Computed properties of AgAuCd2Ga2Te6 (P1)

AgAuCd2Ga2Te6 was derived from AgCdGaTe3 (Cm; itself a constructed crystal) by replacing 50% of the Ag by Au in an ordered pattern.

Our DFT code relaxed the cell in r2SCAN, with our DFT code's soft PAW datasets, plane waves to 500 eV, Gaussian smearing of 0.02 eV. A copy was also relaxed with the hybrid HSE06 (VASP) and PBEsol (our DFT code).

Computing times, on virtual CPUs of a shared AMD EPYC server
Method | k-points | One run
r2SCAN (our DFT code) | 4×4×4 | 2.5 min on 2 CPUs
PBEsol (our DFT code) | 4×4×4 | 2.3 min on 1 CPU
r2SCAN+D4 (our DFT code) | 4×4×4 | 75 s on 2 CPUs
HSE06 (VASP) | 2×2×2 | not given
B3LYP (our DFT code) | 2×2×2 | 64 s on 2 CPUs
One run is the wall time to compute the 12-atom cell from scratch, at fixed geometry with those k-points, plus any analysis of its bands, orbitals and charges, which differs between methods. Semilocal runs correct the energies, forces and stresses of HSE06 (VASP) and B3LYP (our DFT code) for a coarse k-mesh, and a single run's time leaves them out.

Spin-orbit coupling is left out of the properties listed below, though the crystal holds Te. The HSE06 k-mesh is coarse, which can put its gap about 0.1 eV off.

data_AgAuCd2Ga2Te6
_symmetry_space_group_name_H-M 'P1'
_symmetry_Int_Tables_number 1
_cell_length_a 7.755
_cell_length_b 7.761
_cell_length_c 7.826
_cell_angle_alpha 100.14
_cell_angle_beta 100.07
_cell_angle_gamma 119.43
loop_
_atom_site_label
_atom_site_fract_x
_atom_site_fract_y
_atom_site_fract_z
Ga1 0.6492 0.327 0.0115
Ga2 0.1464 0.8292 0.5112
Au1 0.0088 0.0001 0.9984
Ag1 0.4962 0.4977 0.5034
Cd1 0.3258 0.6706 0.0044
Cd2 0.822 0.1667 0.5016
Te1 0.5175 0.1985 0.6403
Te2 0.0188 0.7041 0.1388
Te3 0.3752 0.3717 0.1276
Te4 0.873 0.8721 0.6286
Te5 0.7124 0.0539 0.1173
Te6 0.2021 0.5547 0.6201

Property | r2SCAN | HSE06 | PBEsol
Band gap (eV) | 0.00 | 0.44 | 0.00
Formation energy (eV/atom) | −0.368 | −0.417 | −0.241
Volume per atom (Å³) | 32.05 | 32.09 | 31.21
Bulk modulus (GPa) | n/a | n/a | 47
Harmonic-mean electron mass (m_e) | n/a | 0.064 | n/a

It has no band gap in r2SCAN. Local-orbital BLYP in the program SIESTA disagrees on the volume per atom, giving 36.06 Å³.

At 0 K, r2SCAN finds no imaginary vibration at the zone centre.